Relaxed structures: P-6m2 MoC(10-10) on R-3m Bi(01-12)

5 cells of MoC(10-10) on 2 of Bi(01-12), with [2-423] along [20-2-1]; the film is strained by +4.8% and +0.9% in the plane and −1.7% along its normal. The learned potential PET-MAD placed the film on the substrate, for up to three pairs of terminations. DFT then relaxed up to 6 Å on each side of the interface, with the rest of the substrate held and the rest of the film rigid, and the same atoms of each slab alone.

The interface (16 Bi, 25 C and 25 Mo atoms), relaxed in r2SCAN+rVV10:
66
Lattice="4.5237 4.7916 0 -4.5237 4.7916 0 0 0 35.84" pbc="T T F"
Bi -0.009 3.027 6.787
Bi -2.271 5.047 6.85
Bi 2.253 5.047 6.85
Bi -0.009 7.819 6.787
Bi -0.007 2.61 9.863
Bi -2.27 5.342 9.9
Bi 2.254 5.342 9.9
Bi -0.007 7.401 9.863
Bi -0.021 2.992 13.078
Bi -2.263 5.027 13.102
Bi 0.032 7.792 13.051
Bi 2.276 4.974 13.169
Bi 2.264 2.99 16.308
Bi -0.819 4.167 16.345
Bi 0.873 6.842 16.339
Bi -0.029 0.657 16.65
C 2.254 3.1 18.59
C -0.485 4.078 18.634
C -3.236 5.032 18.635
C 3.202 5.959 18.623
C 0.467 6.927 18.634
Mo 0.438 2.149 19.318
Mo -2.276 3.109 19.296
Mo 1.344 5.021 19.278
Mo -1.375 5.985 19.273
Mo -0.465 8.855 19.326
C 2.694 4.545 20.947
C -0.014 5.501 20.938
C -2.721 6.456 20.946
C -0.919 2.629 20.95
C 0.897 8.368 20.954
Mo 1.794 6.457 21.749
Mo -0.013 0.708 21.759
Mo 0.892 3.589 21.756
Mo -1.821 4.543 21.752
Mo -0.921 7.411 21.756
C 2.249 3.105 23.414
C -0.465 4.063 23.414
C -3.179 5.021 23.414
C 3.154 5.979 23.414
C 0.44 6.938 23.414
Mo 0.438 2.146 24.233
Mo -2.276 3.104 24.233
Mo 1.343 5.021 24.233
Mo -1.371 5.979 24.233
Mo -0.466 8.854 24.233
C -0.921 2.626 25.892
C 2.698 4.542 25.892
C -0.016 5.501 25.892
C -2.731 6.459 25.892
C 0.888 8.376 25.892
Mo -0.014 0.708 26.718
Mo 0.891 3.583 26.718
Mo -1.823 4.541 26.718
Mo 1.795 6.458 26.718
Mo -0.919 7.416 26.718
C 2.246 3.102 28.452
C -0.469 4.061 28.452
C -3.183 5.019 28.452
C 3.15 5.978 28.452
C 0.436 6.936 28.452
Mo 0.438 2.144 29.082
Mo -2.276 3.102 29.082
Mo 1.343 5.019 29.082
Mo -1.372 5.977 29.082
Mo -0.467 8.852 29.082

The strained slab of P-6m2 MoC(10-10) alone (25 C and 25 Mo atoms), relaxed in r2SCAN+rVV10:
50
Lattice="4.5237 4.7916 0 -4.5237 4.7916 0 0 0 24" pbc="T T F"
C 2.233 3.119 6.809
C -0.481 4.077 6.809
C -3.195 5.036 6.809
C 3.138 5.994 6.808
C 0.424 6.952 6.808
Mo 0.424 2.162 7.342
Mo -2.29 3.119 7.342
Mo 1.329 5.036 7.342
Mo -1.386 5.995 7.342
Mo -0.48 8.869 7.342
C -0.933 2.64 9.047
C 2.686 4.557 9.047
C -0.029 5.515 9.047
C -2.743 6.473 9.047
C 0.876 8.39 9.047
Mo -0.029 0.724 9.833
Mo 0.876 3.599 9.833
Mo -1.838 4.557 9.833
Mo 1.781 6.474 9.833
Mo -0.934 7.432 9.833
C 2.233 3.12 11.493
C -0.481 4.078 11.493
C -3.195 5.037 11.493
C 3.138 5.995 11.493
C 0.424 6.953 11.493
Mo 0.423 2.161 12.312
Mo -2.292 3.119 12.312
Mo 1.327 5.036 12.312
Mo -1.387 5.994 12.312
Mo -0.482 8.869 12.312
C -0.937 2.641 13.971
C 2.682 4.558 13.971
C -0.032 5.516 13.971
C -2.746 6.474 13.971
C 0.873 8.391 13.971
Mo -0.03 0.723 14.797
Mo 0.875 3.598 14.797
Mo -1.839 4.556 14.797
Mo 1.78 6.473 14.797
Mo -0.935 7.431 14.797
C 2.23 3.118 16.531
C -0.484 4.076 16.531
C -3.199 5.035 16.531
C 3.134 5.993 16.531
C 0.42 6.951 16.531
Mo 0.422 2.159 17.161
Mo -2.292 3.117 17.161
Mo 1.327 5.034 17.161
Mo -1.387 5.992 17.161
Mo -0.483 8.867 17.161
